Relaxed point defects in HgCdTe2 (R3m)

Each is one defect in a periodic cell, named by the atoms that it adds and removes. Nearby atoms may have rearranged, and its site needn't be the most stable one. Unless it was free, the lattice is the bulk crystal's, which may come from another functional.

One interstitial Cl atom (Cd16ClHg16Te32), relaxed in r2SCAN+rVV10 with the lattice free:
65
Lattice="-0.057 -10.6608 7.4959 -9.261 5.281 7.4959 -18.7091 -10.8018 7.4368" pbc="T T T"
Te -7.037 -4.073 2.833
Te -4.666 -0.036 2.812
Cd -4.679 -5.35 3.738
Cd -6.963 -1.392 3.738
Cd -2.701 -1.569 4.071
Te -11.623 -9.378 6.516
Te -2.614 -9.208 6.464
Te -13.924 -5.391 6.516
Te -9.273 2.325 6.464
Te -7.122 -9.381 6.581
Te -9.293 -5.375 6.552
Te -4.678 -5.395 6.583
Te -11.677 -1.492 6.581
Te -7.002 -1.37 6.583
Te -16.294 -9.417 6.699
Hg -13.876 -10.678 7.535
Hg -16.174 -6.693 7.536
Hg -11.601 -6.708 7.474
Hg -6.995 -6.718 7.518
Hg -9.307 -2.713 7.516
Hg -4.879 -2.828 7.758
Te -17.759 -10.264 9.143
Te -9.338 -10.802 10.237
Te -14.015 -2.701 10.237
Te -16.434 -14.754 10.319
Te -20.985 -6.871 10.319
Te -11.65 -6.736 10.307
Te -11.616 1.243 10.309
Te -13.866 -10.754 10.354
Te -7.012 -6.737 10.361
Te -16.236 -6.647 10.355
Te -9.331 -2.72 10.359
Cd -16.334 -12.011 11.014
Cd -18.559 -8.156 11.014
Cd -9.346 -8.135 11.125
Cd -11.709 -4.042 11.125
Cd -18.752 -16.132 11.234
Cd -14.07 -16.07 11.184
Cd -23.337 -8.19 11.234
Cd -13.968 -8.075 11.221
Cd -20.942 -4.165 11.184
Cd -11.588 -12.143 11.264
Cd -16.302 -3.979 11.264
Cd -7.102 -4.11 11.368
Cl -19.209 -11.098 11.64
Te -16.432 -12.072 13.892
Te -18.662 -8.208 13.892
Te -18.637 -16.134 14.051
Te -23.281 -8.09 14.05
Te -14.041 -8.118 14.056
Te -21.246 -12.276 14.301
Hg -10.038 -5.806 14.606
Hg -18.722 -13.412 14.873
Hg -14.176 -13.37 14.892
Hg -20.965 -9.522 14.876
Hg -11.757 -9.487 14.941
Hg -18.658 -5.605 14.892
Hg -14.086 -5.455 14.939
Hg -20.978 -17.332 15.013
Hg -25.49 -9.517 15.012
Hg -16.379 -9.466 15.006
Te -18.708 -13.456 17.748
Te -20.998 -9.489 17.75
Te -23.455 -13.552 17.993
Cd -18.699 -10.807 18.712
